Relaxed structures from a DFT study of La in place of Hf at the 180° domain wall on (100) in polar orthorhombic (Pca21) Hf0.5Zr0.5O2

They can include metastable forms and reference structures, such as a clean host or a free molecule. Learned potentials proposed many of the starting structures, and made any amorphous part.

The defect with the wall at one place (Hf31LaO128Zr32, charge -1), relaxed in r2SCAN+rVV10:
192
Lattice="5.0629 5.039 0 -5.0629 5.039 0 -0.0854 -0.0874 41.9046" pbc="T T T"
Hf -4.966 4.95 0.17
Hf 0.097 4.95 0.17
O -2.826 5.794 0.612
O 2.235 5.793 0.612
O -1.244 3.435 1.281
O -1.244 8.474 1.282
O 1.272 3.609 1.386
O 1.273 8.649 1.387
O -0.48 0.807 1.948
O -0.479 5.845 1.948
Zr -2.43 4.916 2.45
Zr 2.633 4.916 2.45
Hf 0.056 2.581 2.78
Hf 0.056 7.62 2.78
O -3.112 6.668 3.245
O 1.952 6.668 3.245
O -1.181 3.953 3.872
O 3.882 3.953 3.872
O -3.733 3.942 4.004
O 1.33 3.942 4.003
O -0.603 1.58 4.531
O -0.603 6.619 4.531
Zr -2.467 2.567 5.058
Zr -2.467 7.605 5.057
Hf 0.064 4.905 5.396
Hf 0.064 9.944 5.396
O -3.152 5.879 5.886
O 1.91 5.879 5.886
O -1.194 3.536 6.466
O -1.194 8.575 6.466
O 1.322 3.536 6.619
O 1.322 8.575 6.619
O -0.616 0.864 7.144
O -0.616 5.903 7.144
Zr -2.473 4.914 7.679
Zr 2.59 4.913 7.678
Hf 0.055 2.572 8.013
Hf 0.055 7.611 8.013
O -3.163 6.638 8.504
O 1.9 6.638 8.504
O -1.202 3.938 9.076
O 3.861 3.938 9.076
O -3.749 3.943 9.229
O 1.314 3.943 9.229
O -0.621 1.573 9.761
O -0.621 6.612 9.761
Zr -2.482 2.562 10.297
Zr -2.482 7.601 10.297
Hf 0.051 4.903 10.631
Hf 0.051 9.942 10.631
O -3.162 5.869 11.114
O 1.901 5.869 11.114
O -1.207 3.535 11.688
O -1.207 8.574 11.688
O 1.306 3.527 11.833
O 1.306 8.566 11.833
O -0.612 0.851 12.392
O -0.612 5.89 12.392
Zr -2.486 4.905 12.915
Zr 2.577 4.905 12.915
Hf 0.052 2.569 13.248
Hf 0.051 7.608 13.248
O -3.136 6.663 13.705
O 1.926 6.663 13.705
O -1.221 3.914 14.304
O 3.841 3.914 14.304
O -3.77 3.962 14.415
O 1.293 3.961 14.416
O -0.525 1.613 15.056
O -0.525 6.651 15.057
Zr -2.501 2.552 15.524
Zr 2.562 2.552 15.524
Hf 0.076 4.883 15.845
Hf 0.075 9.921 15.845
O -2.879 5.732 16.209
O 2.184 5.732 16.209
O 1.198 3.327 16.977
O -1.318 3.662 16.963
O 1.197 8.365 16.974
O -1.318 8.701 16.963
O 0.18 0.726 17.692
O 0.181 5.763 17.693
Zr -2.71 4.904 18.131
Zr 2.352 4.904 18.132
Hf -0.156 2.566 18.452
Hf -0.156 7.604 18.45
O -2.123 6.703 18.83
O 2.939 6.704 18.828
O -3.952 3.978 19.521
O 1.111 3.98 19.529
O -1.406 3.927 19.639
O 3.656 3.926 19.634
O 0.481 1.612 20.188
O 0.48 6.649 20.19
Zr 2.368 2.579 20.731
Zr 2.367 7.617 20.73
Hf -0.155 4.914 21.064
Hf 4.907 4.911 21.057
O -2.015 5.876 21.496
O 3.044 5.871 21.494
O 1.103 3.538 22.118
O 1.1 8.579 22.095
O -1.413 3.55 22.262
O -1.414 8.58 22.254
O 0.519 0.882 22.768
O 0.523 5.908 22.782
Zr -2.695 4.917 23.343
Zr 2.383 4.918 23.345
Hf -0.148 2.58 23.681
Hf -0.154 7.605 23.687
O 3.078 6.644 24.128
O -1.992 6.63 24.154
O -3.973 3.946 24.667
O 1.106 3.957 24.734
O -1.423 3.948 24.887
O 3.65 3.96 24.85
O 0.557 1.574 25.383
O 0.512 6.618 25.428
Zr -2.691 2.595 25.958
Zr 2.403 2.576 25.975
Hf -0.136 4.851 26.325
Hf 4.874 4.966 26.283
O 3.09 5.98 26.786
O -1.887 5.977 26.897
O 1.164 8.724 27.233
O 1.083 3.381 27.366
O 3.563 3.67 27.404
O -1.414 3.566 27.546
O 0.652 5.689 27.986
O 0.405 0.811 28.115
Zr -2.75 4.906 28.636
Zr 2.398 4.908 28.627
La -0.183 7.531 28.893
Hf -0.172 2.575 28.967
O 2.97 6.693 29.44
O -2.33 6.645 29.518
O 1.075 3.94 30.026
O -1.411 3.986 30.182
O -3.92 4.072 30.175
O 3.554 4.009 30.296
O 0.34 1.655 30.81
O 0.606 6.556 30.891
Zr -2.678 2.589 31.28
Zr 2.298 2.579 31.287
Hf -0.169 4.898 31.626
Hf 4.882 4.911 31.63
O -2.005 5.9 32.131
O 3.049 5.919 32.188
O 1.081 3.558 32.709
O 1.093 8.57 32.733
O -1.428 3.542 32.865
O -1.433 8.585 32.878
O 0.534 0.882 33.398
O 0.477 5.877 33.458
Zr -2.689 4.927 33.897
Zr 2.364 4.937 33.908
Hf -0.163 2.581 34.248
Hf -0.161 7.622 34.239
O -2.012 6.65 34.77
O 3.068 6.649 34.782
O 1.099 3.934 35.334
O -3.961 3.95 35.335
O -1.415 3.963 35.48
O 3.646 3.961 35.486
O 0.512 1.586 36.029
O 0.518 6.633 36.042
Zr -2.685 2.578 36.525
Zr 2.379 2.572 36.521
Hf -0.145 4.912 36.861
Hf 4.916 4.908 36.863
O -1.998 5.88 37.382
O 3.064 5.883 37.385
O 1.111 3.554 37.952
O 1.111 8.594 37.957
O -1.409 3.525 38.074
O -1.41 8.562 38.075
O 0.494 0.846 38.673
O 0.491 5.882 38.676
Zr -2.653 4.915 39.136
Zr 2.409 4.914 39.135
Hf -0.167 2.583 39.472
Hf -0.167 7.622 39.473
O -2.12 6.715 39.957
O 2.943 6.715 39.958
O -3.871 3.865 40.571
O 1.191 3.864 40.57
O -1.329 4.073 40.669
O 3.734 4.074 40.669
O 0.182 1.674 41.306
O 0.181 6.714 41.308
Zr -2.66 2.535 41.749
Zr 2.403 2.535 41.75

The defect with the wall at one place (Hf31LaO128Zr32, charge -1), relaxed in r2SCAN+rVV10:
192
Lattice="5.0629 5.039 0 -5.0629 5.039 0 -0.0854 -0.0874 41.9046" pbc="T T T"
Hf 0.099 4.93 0.135
Hf 0.099 9.97 0.135
O -2.842 5.776 0.542
O 2.22 5.777 0.542
O -1.237 3.427 1.215
O -1.236 8.466 1.212
O 1.279 3.591 1.322
O 1.279 8.63 1.321
O -0.488 0.801 1.876
O -0.488 5.838 1.877
Zr -2.431 4.903 2.417
Zr 2.632 4.903 2.417
Hf 0.059 2.566 2.746
Hf 0.059 7.604 2.744
O -3.114 6.655 3.172
O 1.949 6.654 3.174
O -1.178 3.943 3.809
O 3.885 3.941 3.8
O -3.73 3.926 3.937
O 1.332 3.927 3.942
O -0.607 1.562 4.455
O -0.605 6.601 4.457
Zr -2.464 2.558 5.027
Zr -2.463 7.597 5.026
Hf 0.068 4.898 5.364
Hf 0.069 9.934 5.357
O -3.149 5.866 5.813
O 1.909 5.871 5.816
O -1.19 3.524 6.408
O -1.188 8.565 6.384
O 1.325 3.533 6.564
O 1.326 8.564 6.556
O -0.616 0.873 7.061
O -0.621 5.899 7.074
Zr -2.472 4.904 7.646
Zr 2.605 4.902 7.645
Hf 0.059 2.563 7.98
Hf 0.066 7.589 7.987
O -3.173 6.625 8.435
O 1.898 6.611 8.461
O -1.193 3.942 9.031
O 3.886 3.929 8.963
O -3.738 3.944 9.152
O 1.335 3.932 9.188
O -0.651 1.556 9.68
O -0.606 6.601 9.724
Zr -2.492 2.563 10.277
Zr -2.459 7.619 10.26
Hf 0.048 4.837 10.626
Hf -4.963 4.953 10.583
O -3.185 5.971 11.09
O 1.794 5.967 11.201
O -1.251 8.712 11.532
O -1.169 3.37 11.665
O -3.65 3.659 11.706
O 1.326 3.556 11.849
O -0.748 5.683 12.28
O -0.495 0.801 12.415
Zr -2.487 4.898 12.929
Zr 2.663 4.896 12.939
La 0.096 7.519 13.195
Hf 0.084 2.564 13.269
O -3.06 6.683 13.743
O 2.242 6.634 13.82
O -1.162 3.932 14.326
O 1.324 3.976 14.485
O 3.833 4.062 14.475
O -3.641 3.999 14.599
O -0.429 1.645 15.111
O -0.695 6.546 15.19
Zr -2.385 2.572 15.59
Zr 2.591 2.58 15.584
Hf -4.968 4.903 15.932
Hf 0.083 4.89 15.927
O 1.917 5.894 16.434
O -3.138 5.913 16.491
O -1.167 3.551 17.01
O -1.178 8.563 17.034
O 1.344 3.537 17.169
O 1.349 8.581 17.183
O -0.622 0.877 17.697
O -0.565 5.872 17.756
Zr -2.448 4.932 18.211
Zr 2.605 4.922 18.201
Hf 0.077 2.574 18.549
Hf 0.075 7.614 18.541
O -3.156 6.641 19.086
O 1.924 6.642 19.074
O -1.183 3.93 19.635
O 3.878 3.946 19.636
O -3.728 3.952 19.795
O 1.333 3.954 19.788
O -0.602 1.578 20.322
O -0.609 6.625 20.334
Zr -2.463 2.567 20.827
Zr -2.463 7.611 20.831
Hf -4.997 4.906 21.164
Hf 0.064 4.91 21.162
O -3.154 5.886 21.691
O 1.907 5.883 21.688
O -1.192 3.548 22.25
O -1.192 8.587 22.254
O 1.323 3.535 22.403
O 1.324 8.573 22.405
O -0.613 0.869 22.943
O -0.609 5.905 22.946
Zr -2.473 4.921 23.446
Zr 2.589 4.922 23.447
Hf 0.058 2.581 23.783
Hf 0.059 7.62 23.784
O -3.156 6.65 24.298
O 1.908 6.65 24.298
O -1.201 3.942 24.866
O 3.862 3.943 24.867
O -3.749 3.958 25.007
O 1.314 3.958 25.007
O -0.604 1.592 25.575
O -0.605 6.632 25.576
Zr -2.479 2.573 26.064
Zr 2.583 2.573 26.064
Hf -5.007 4.906 26.4
Hf 0.056 4.906 26.4
O -3.133 5.855 26.887
O 1.93 5.855 26.887
O -1.216 3.565 27.484
O -1.217 8.604 27.484
O 1.298 3.513 27.589
O 1.298 8.552 27.589
O -0.523 0.823 28.239
O -0.522 5.862 28.24
Zr -2.496 4.926 28.673
Zr 2.567 4.926 28.673
Hf 0.075 2.595 28.999
Hf 0.075 7.634 28.999
O -2.875 6.784 29.388
O 2.188 6.784 29.388
O -1.313 3.817 30.142
O 3.749 3.817 30.142
O -3.859 4.152 30.15
O 1.204 4.152 30.15
O 0.184 1.718 30.872
O 0.184 6.757 30.873
Zr -2.71 2.577 31.281
Zr 2.353 2.577 31.281
Hf -0.151 4.913 31.603
Hf 4.912 4.913 31.603
O -2.122 5.816 32.011
O 2.941 5.816 32.011
O 1.117 3.501 32.7
O 1.117 8.54 32.7
O -1.401 3.549 32.81
O -1.401 8.588 32.81
O 0.479 0.823 33.375
O 0.48 5.862 33.375
Zr -2.688 4.901 33.877
Zr 2.375 4.901 33.877
Hf -0.15 2.568 34.212
Hf -0.15 7.607 34.212
O -2.017 6.646 34.674
O 3.046 6.646 34.674
O -3.952 3.936 35.285
O 1.11 3.936 35.285
O -1.406 3.937 35.422
O 3.657 3.937 35.422
O 0.514 1.576 35.969
O 0.514 6.614 35.969
Zr -2.679 2.559 36.49
Zr 2.384 2.559 36.49
Hf -0.141 4.895 36.831
Hf -0.141 9.934 36.83
O -2.002 5.859 37.303
O 3.061 5.859 37.303
O 1.118 3.533 37.892
O 1.118 8.572 37.892
O -1.404 3.512 38.011
O -1.404 8.55 38.011
O 0.489 0.827 38.607
O 0.489 5.866 38.607
Zr -2.65 4.896 39.104
Zr 2.414 4.896 39.104
Hf -0.168 2.565 39.437
Hf -0.168 7.604 39.437
O -2.131 6.704 39.883
O 2.932 6.705 39.883
O -3.866 3.842 40.507
O 1.197 3.843 40.507
O -1.322 4.061 40.601
O 3.741 4.062 40.6
O 0.157 1.655 41.242
O 0.156 6.693 41.242
Zr -2.653 2.515 41.718
Zr 2.409 2.515 41.718

The defect with the wall at one place (Hf31LaO128Zr32, charge -1), relaxed in r2SCAN+rVV10:
192
Lattice="5.0629 5.039 0 -5.0629 5.039 0 -0.0854 -0.0874 41.9046" pbc="T T T"
Hf -4.963 4.945 0.16
Hf 0.1 4.945 0.16
O -2.829 5.788 0.59
O 2.234 5.788 0.59
O -1.24 3.433 1.26
O -1.24 8.472 1.26
O 1.276 3.604 1.366
O 1.276 8.643 1.366
O -0.48 0.805 1.926
O -0.48 5.844 1.926
Zr -2.429 4.912 2.44
Zr 2.634 4.913 2.44
Hf 0.058 2.577 2.769
Hf 0.058 7.616 2.769
O -3.111 6.664 3.222
O 1.952 6.664 3.221
O -1.179 3.95 3.851
O 3.883 3.95 3.851
O -3.731 3.938 3.982
O 1.332 3.938 3.982
O -0.602 1.575 4.507
O -0.603 6.614 4.507
Zr -2.466 2.564 5.048
Zr -2.465 7.603 5.048
Hf 0.067 4.902 5.385
Hf 0.066 9.941 5.385
O -3.15 5.875 5.861
O 1.913 5.874 5.861
O -1.192 3.531 6.445
O -1.192 8.57 6.445
O 1.324 3.535 6.598
O 1.324 8.573 6.598
O -0.614 0.862 7.12
O -0.614 5.901 7.12
Zr -2.47 4.91 7.669
Zr 2.592 4.91 7.669
Hf 0.058 2.568 8.002
Hf 0.058 7.607 8.002
O -3.159 6.636 8.48
O 1.903 6.636 8.48
O -1.199 3.936 9.055
O 3.864 3.936 9.055
O -3.746 3.939 9.208
O 1.317 3.938 9.209
O -0.618 1.568 9.737
O -0.618 6.607 9.737
Zr -2.479 2.56 10.287
Zr -2.479 7.598 10.288
Hf 0.056 4.901 10.621
Hf 0.056 9.939 10.62
O -3.158 5.866 11.09
O 1.906 5.866 11.091
O -1.203 3.532 11.668
O -1.204 8.571 11.668
O 1.311 3.527 11.814
O 1.31 8.564 11.812
O -0.608 0.85 12.368
O -0.606 5.889 12.369
Zr -2.481 4.903 12.906
Zr 2.582 4.903 12.905
Hf 0.057 2.565 13.239
Hf 0.057 7.605 13.237
O -3.127 6.664 13.68
O 1.931 6.662 13.682
O -1.216 3.913 14.285
O 3.845 3.911 14.283
O -3.767 3.961 14.393
O 1.297 3.957 14.4
O -0.517 1.609 15.03
O -0.519 6.646 15.037
Zr -2.494 2.551 15.513
Zr -2.496 7.589 15.517
Hf 0.089 4.883 15.838
Hf 0.076 9.914 15.835
O -2.877 5.733 16.188
O 2.2 5.726 16.181
O -1.31 3.668 16.946
O 1.2 8.361 16.942
O -1.311 8.689 16.944
O 1.205 3.325 16.967
O 0.176 0.74 17.662
O 0.21 5.761 17.682
Zr -2.714 4.901 18.116
Zr 2.361 4.909 18.123
Hf -0.153 2.572 18.443
Hf -0.149 7.596 18.454
O -2.106 6.684 18.831
O 2.944 6.713 18.801
O -3.967 3.98 19.464
O 1.117 3.986 19.529
O -1.414 3.936 19.629
O 3.657 3.946 19.593
O 0.505 1.612 20.168
O 0.463 6.657 20.22
Zr -2.701 2.606 20.714
Zr 2.391 2.583 20.727
Hf 4.873 4.961 21.037
Hf -0.141 4.851 21.081
O 3.058 5.963 21.504
O -1.921 5.96 21.622
O 1.163 8.722 22.003
O 1.089 3.382 22.136
O 3.562 3.668 22.151
O -1.414 3.562 22.293
O 0.629 5.679 22.754
O 0.384 0.806 22.872
Zr -2.753 4.906 23.389
Zr 2.388 4.905 23.375
La -0.184 7.536 23.648
Hf -0.174 2.575 23.722
O 2.958 6.697 24.183
O -2.341 6.651 24.261
O 1.072 3.944 24.785
O -1.416 3.988 24.932
O -3.923 4.077 24.931
O 3.549 4.011 25.048
O 0.332 1.657 25.563
O 0.599 6.56 25.646
Zr -2.683 2.589 26.032
Zr 2.293 2.582 26.039
Hf -0.173 4.899 26.377
Hf 4.876 4.913 26.383
O -2.011 5.902 26.881
O 3.044 5.921 26.941
O 1.077 3.558 27.462
O 1.088 8.569 27.485
O -1.434 3.545 27.618
O -1.44 8.589 27.632
O 0.53 0.883 28.147
O 0.472 5.877 28.207
Zr -2.696 4.928 28.649
Zr 2.356 4.938 28.661
Hf -0.168 2.581 28.999
Hf -0.166 7.621 28.99
O -2.015 6.647 29.524
O 3.066 6.646 29.536
O 1.092 3.935 30.085
O -3.968 3.952 30.085
O -1.424 3.959 30.239
O 3.637 3.957 30.246
O 0.512 1.583 30.771
O 0.519 6.63 30.782
Zr -2.691 2.576 31.281
Zr 2.372 2.57 31.276
Hf -0.154 4.915 31.611
Hf 4.907 4.911 31.613
O -1.996 5.888 32.14
O 3.066 5.891 32.143
O 1.101 3.552 32.699
O 1.101 8.591 32.704
O -1.415 3.539 32.855
O -1.415 8.577 32.857
O 0.527 0.874 33.388
O 0.523 5.91 33.391
Zr -2.68 4.924 33.897
Zr 2.382 4.924 33.896
Hf -0.148 2.583 34.232
Hf -0.148 7.621 34.233
O -1.99 6.647 34.753
O 3.073 6.646 34.753
O -3.953 3.943 35.316
O 1.11 3.942 35.315
O -1.406 3.958 35.465
O 3.657 3.958 35.465
O 0.528 1.584 36.01
O 0.528 6.623 36.011
Zr -2.674 2.571 36.514
Zr 2.388 2.571 36.514
Hf -0.138 4.909 36.853
Hf 4.925 4.908 36.854
O -1.99 5.878 37.362
O 3.073 5.878 37.362
O 1.119 3.55 37.933
O 1.119 8.589 37.933
O -1.402 3.522 38.055
O -1.402 8.561 38.055
O 0.498 0.842 38.653
O 0.498 5.881 38.653
Zr -2.647 4.91 39.127
Zr 2.416 4.91 39.127
Hf -0.163 2.579 39.462
Hf -0.163 7.618 39.462
O -2.119 6.713 39.935
O 2.944 6.713 39.935
O -3.866 3.859 40.55
O 1.197 3.858 40.55
O -1.323 4.071 40.648
O 3.74 4.071 40.648
O 0.178 1.669 41.287
O 0.178 6.708 41.287
Zr -2.656 2.529 41.74
Zr 2.407 2.529 41.741

The defect with the wall at one place (Hf31LaO128Zr32, charge -1), relaxed in r2SCAN+rVV10:
192
Lattice="5.0629 5.039 0 -5.0629 5.039 0 -0.0854 -0.0874 41.9046" pbc="T T T"
Hf -4.961 4.945 0.16
Hf 0.102 4.945 0.16
O -2.827 5.791 0.59
O 2.236 5.791 0.59
O -1.238 3.437 1.26
O -1.238 8.476 1.26
O 1.279 3.607 1.366
O 1.279 8.646 1.366
O -0.478 0.809 1.926
O -0.478 5.848 1.926
Zr -2.427 4.918 2.441
Zr 2.636 4.918 2.441
Hf 0.061 2.581 2.77
Hf 0.061 7.62 2.77
O -3.109 6.67 3.223
O 1.954 6.669 3.223
O -1.177 3.956 3.851
O 3.886 3.956 3.851
O -3.729 3.944 3.983
O 1.334 3.944 3.983
O -0.601 1.582 4.508
O -0.601 6.621 4.508
Zr -2.463 2.572 5.049
Zr -2.463 7.611 5.049
Hf 0.069 4.911 5.386
Hf 0.069 9.95 5.386
O -3.149 5.885 5.863
O 1.914 5.885 5.863
O -1.19 3.542 6.446
O -1.19 8.581 6.446
O 1.327 3.546 6.6
O 1.327 8.584 6.6
O -0.613 0.874 7.119
O -0.613 5.912 7.119
Zr -2.468 4.923 7.67
Zr 2.595 4.923 7.67
Hf 0.06 2.58 8.002
Hf 0.059 7.618 8.002
O -3.16 6.646 8.483
O 1.902 6.646 8.483
O 3.866 3.95 9.056
O -1.196 3.95 9.056
O -3.744 3.95 9.213
O 1.319 3.949 9.214
O -0.623 1.58 9.732
O -0.623 6.619 9.732
Zr -2.476 2.575 10.29
Zr 2.586 2.574 10.29
Hf 0.054 4.917 10.622
Hf 0.054 9.956 10.621
O -3.166 5.888 11.097
O 1.897 5.888 11.096
O -1.202 3.549 11.669
O -1.203 8.588 11.669
O 1.312 3.548 11.826
O 1.312 8.585 11.824
O -0.624 0.879 12.35
O -0.622 5.918 12.351
Zr -2.483 4.925 12.909
Zr 2.58 4.925 12.909
Hf 0.053 2.582 13.243
Hf 0.052 7.623 13.239
O -3.158 6.659 13.705
O 1.899 6.658 13.705
O -1.206 3.953 14.284
O 3.856 3.952 14.282
O -3.757 3.96 14.426
O 1.307 3.956 14.433
O -0.611 1.592 14.98
O -0.612 6.633 14.983
Zr -2.485 2.582 15.525
Zr 2.582 2.584 15.528
Hf 0.057 4.923 15.861
Hf 0.05 9.953 15.859
O -3.138 5.864 16.297
O 1.937 5.856 16.29
O -1.216 3.571 16.899
O -1.219 8.611 16.899
O 1.299 3.529 17.022
O 1.289 8.555 17.002
O -0.53 0.851 17.647
O -0.511 5.874 17.654
Zr -2.503 4.929 18.122
Zr 2.564 4.939 18.138
Hf 0.091 2.605 18.454
Hf 0.084 7.639 18.48
O -2.866 6.783 18.809
O 2.161 6.793 18.804
O 3.753 3.842 19.543
O -3.873 4.18 19.534
O -1.315 3.827 19.558
O 1.209 4.155 19.596
O 0.186 1.735 20.294
O 0.17 6.758 20.346
Zr -2.689 2.614 20.733
Zr 2.371 2.574 20.75
Hf -0.141 4.863 21.085
Hf 4.88 4.954 21.055
O 2.923 5.895 21.46
O -2.061 5.873 21.556
O 1.177 8.684 22.033
O 3.573 3.662 22.141
O 1.116 3.353 22.172
O -1.397 3.542 22.278
O 0.536 5.603 22.823
O 0.343 0.766 22.895
Zr -2.747 4.881 23.395
Zr 2.366 4.881 23.374
Hf -0.175 2.558 23.725
La -0.176 7.535 23.652
O -2.353 6.643 24.238
O 2.927 6.69 24.161
O 1.072 3.922 24.806
O -1.415 3.965 24.927
O -3.92 4.066 24.942
O 3.546 3.997 25.04
O 0.322 1.64 25.566
O 0.59 6.55 25.655
Zr -2.686 2.569 26.032
Zr 2.293 2.564 26.036
Hf -0.172 4.88 26.378
Hf 4.875 4.894 26.384
O -2.018 5.879 26.873
O 3.036 5.899 26.936
O 1.079 3.536 27.465
O 1.089 8.55 27.489
O -1.434 3.527 27.615
O -1.44 8.569 27.628
O 0.525 0.864 28.147
O 0.468 5.856 28.209
Zr -2.697 4.912 28.647
Zr 2.356 4.92 28.661
Hf -0.168 2.565 28.998
Hf -0.165 7.604 28.989
O -2.018 6.633 29.52
O 3.063 6.632 29.533
O -3.968 3.938 30.086
O 1.092 3.922 30.087
O -1.423 3.945 30.237
O 3.638 3.942 30.243
O 0.511 1.57 30.77
O 0.518 6.617 30.782
Zr -2.691 2.564 31.28
Zr 2.372 2.557 31.275
Hf -0.154 4.902 31.61
Hf 4.908 4.897 31.612
O -1.996 5.875 32.138
O 3.066 5.879 32.141
O 1.102 3.54 32.699
O 1.102 8.579 32.703
O -1.414 3.528 32.854
O -1.415 8.566 32.856
O 0.526 0.863 33.387
O 0.523 5.899 33.39
Zr -2.679 4.915 33.896
Zr 2.383 4.914 33.895
Hf -0.147 2.573 34.231
Hf -0.147 7.611 34.233
O -1.99 6.638 34.752
O 3.073 6.638 34.752
O -3.952 3.936 35.315
O 1.111 3.935 35.315
O -1.405 3.95 35.464
O 3.658 3.95 35.465
O 0.529 1.577 36.009
O 0.529 6.616 36.01
Zr -2.673 2.565 36.513
Zr 2.389 2.565 36.513
Hf -0.137 4.902 36.853
Hf 4.926 4.902 36.853
O -1.989 5.872 37.361
O 3.074 5.873 37.361
O 1.12 3.546 37.933
O 1.12 8.585 37.933
O -1.401 3.518 38.055
O -1.401 8.557 38.055
O 0.499 0.838 38.652
O 0.499 5.877 38.652
Zr -2.646 4.908 39.127
Zr 2.417 4.908 39.127
Hf -0.161 2.576 39.462
Hf -0.161 7.615 39.462
O -2.118 6.711 39.935
O 2.945 6.711 39.935
O -3.865 3.858 40.55
O 1.198 3.858 40.55
O -1.321 4.07 40.647
O 3.741 4.07 40.647
O 0.178 1.669 41.287
O 0.178 6.708 41.287
Zr -2.653 2.531 41.74
Zr 2.41 2.531 41.74

The defect with the wall at one place (Hf31LaO128Zr32, charge -1), relaxed in r2SCAN+rVV10:
192
Lattice="5.0629 5.039 0 -5.0629 5.039 0 -0.0854 -0.0874 41.9046" pbc="T T T"
Hf -4.943 4.945 0.158
Hf 0.12 4.945 0.158
O -2.813 5.787 0.589
O 2.25 5.786 0.588
O -1.225 3.431 1.258
O -1.225 8.47 1.258
O 1.291 3.603 1.365
O 1.291 8.642 1.365
O -0.467 0.802 1.923
O -0.467 5.842 1.923
Zr -2.416 4.91 2.438
Zr 2.647 4.91 2.438
Hf 0.069 2.575 2.767
Hf 0.07 7.614 2.767
O -3.102 6.66 3.219
O 1.961 6.66 3.219
O -1.171 3.946 3.849
O 3.892 3.946 3.849
O -3.722 3.934 3.982
O 1.34 3.934 3.982
O -0.597 1.571 4.503
O -0.597 6.61 4.503
Zr -2.46 2.558 5.045
Zr -2.46 7.597 5.045
Hf 0.07 4.898 5.382
Hf 0.07 9.937 5.382
O -3.149 5.872 5.86
O 1.913 5.872 5.86
O -1.191 3.527 6.442
O -1.191 8.566 6.442
O 1.325 3.53 6.598
O 1.325 8.569 6.598
O -0.618 0.857 7.114
O -0.618 5.896 7.114
Zr -2.473 4.905 7.667
Zr 2.59 4.905 7.667
Hf 0.053 2.563 7.998
Hf 0.053 7.601 7.998
O -3.171 6.625 8.48
O 1.892 6.625 8.48
O -1.206 3.929 9.052
O 3.857 3.929 9.051
O -3.753 3.928 9.212
O 1.31 3.928 9.212
O -0.636 1.558 9.724
O -0.636 6.597 9.724
Zr -2.49 2.549 10.286
Zr -2.49 7.588 10.287
Hf 0.038 4.894 10.616
Hf 0.039 9.933 10.616
O -3.186 5.867 11.095
O 1.876 5.867 11.095
O -1.22 3.524 11.665
O -1.219 8.563 11.662
O 1.295 3.524 11.827
O 1.295 8.563 11.826
O -0.653 0.856 12.336
O -0.653 5.893 12.337
Zr -2.503 4.898 12.907
Zr 2.559 4.898 12.906
Hf 0.025 2.555 13.236
Hf 0.026 7.592 13.234
O -3.201 6.62 13.706
O 1.862 6.619 13.708
O -1.233 3.922 14.281
O 3.829 3.919 14.273
O -3.781 3.921 14.438
O 1.28 3.922 14.443
O -0.665 1.547 14.948
O -0.663 6.586 14.953
Zr -2.518 2.543 15.526
Zr 2.546 2.544 15.524
Hf 0.014 4.889 15.859
Hf 0.014 9.925 15.852
O -3.207 5.854 16.318
O 1.852 5.858 16.321
O -1.246 3.519 16.899
O -1.243 8.558 16.876
O 1.266 8.544 17.048
O 1.268 3.515 17.055
O -0.669 0.86 17.563
O -0.673 5.886 17.585
Zr -2.534 4.892 18.139
Zr 2.546 4.883 18.138
Hf 0.003 2.554 18.478
Hf 0.01 7.577 18.486
O -3.217 6.626 18.931
O 1.849 6.599 18.949
O -1.259 3.924 19.524
O 3.822 3.907 19.462
O -3.799 3.941 19.622
O 1.268 3.938 19.67
O -0.678 1.558 20.198
O -0.613 6.617 20.284
Zr -2.575 2.543 20.757
Zr 2.536 2.583 20.753
Hf -0.022 4.808 21.125
Hf -4.989 4.942 21.08
O -3.095 5.875 21.534
O 1.776 5.911 21.698
O 3.717 3.728 22.026
O -1.292 3.363 22.149
O 1.312 8.628 22.163
O 1.23 3.445 22.286
O -0.338 0.75 22.947
O -0.613 5.495 22.929
Zr -2.553 4.9 23.398
Zr 2.593 4.902 23.418
Hf -0.056 2.602 23.746
La -0.001 7.499 23.657
O -2.632 6.786 24.133
O 2.63 6.755 24.193
O 1.184 4.127 24.839
O -1.311 3.885 24.944
O 3.689 3.951 25.015
O -3.798 4.193 24.972
O 0.291 1.724 25.601
O 0.475 6.69 25.766
Zr 2.347 2.599 26.024
Zr -2.662 2.597 26.068
Hf -0.111 4.915 26.392
Hf 4.951 4.925 26.382
O -2.017 5.889 26.828
O 3.045 5.891 26.907
O 1.142 3.545 27.471
O 1.147 8.583 27.52
O -1.376 3.57 27.627
O -1.375 8.596 27.621
O 0.558 0.884 28.157
O 0.509 5.859 28.238
Zr -2.65 4.94 28.654
Zr 2.414 4.933 28.661
Hf -0.117 2.593 29.001
Hf -0.114 7.627 28.991
O -1.977 6.666 29.509
O 3.104 6.658 29.523
O 1.145 3.943 30.094
O -3.916 3.963 30.094
O -1.375 3.967 30.242
O 3.69 3.961 30.243
O 0.555 1.592 30.775
O 0.557 6.644 30.792
Zr -2.644 2.582 31.279
Zr 2.419 2.577 31.277
Hf -0.107 4.921 31.612
Hf -0.108 9.956 31.614
O -1.956 5.891 32.136
O 3.106 5.893 32.139
O 1.146 3.554 32.702
O 1.146 8.594 32.707
O -1.37 3.544 32.855
O -1.371 8.582 32.855
O 0.567 0.877 33.391
O 0.563 5.912 33.395
Zr -2.639 4.927 33.896
Zr 2.423 4.927 33.895
Hf -0.108 2.587 34.232
Hf -0.108 7.625 34.233
O -1.954 6.652 34.752
O 3.11 6.651 34.752
O -3.915 3.948 35.317
O 1.148 3.947 35.316
O -1.369 3.962 35.464
O 3.694 3.962 35.464
O 0.562 1.588 36.012
O 0.562 6.627 36.013
Zr -2.64 2.575 36.512
Zr 2.423 2.574 36.512
Hf -0.105 4.912 36.853
Hf -0.105 9.951 36.853
O -1.959 5.88 37.362
O 3.103 5.88 37.362
O 1.149 3.552 37.932
O 1.149 8.591 37.933
O -1.372 3.525 38.054
O -1.372 8.564 38.054
O 0.526 0.844 38.654
O 0.526 5.882 38.654
Zr -2.62 4.911 39.126
Zr 2.443 4.911 39.126
Hf -0.137 2.58 39.461
Hf -0.137 7.619 39.461
O -2.095 6.714 39.935
O 2.968 6.714 39.935
O -3.844 3.86 40.549
O 1.219 3.86 40.548
O -1.3 4.072 40.647
O 3.762 4.072 40.646
O 0.201 1.671 41.286
O 0.201 6.71 41.286
Zr -2.638 2.528 41.738
Zr 2.425 2.528 41.738
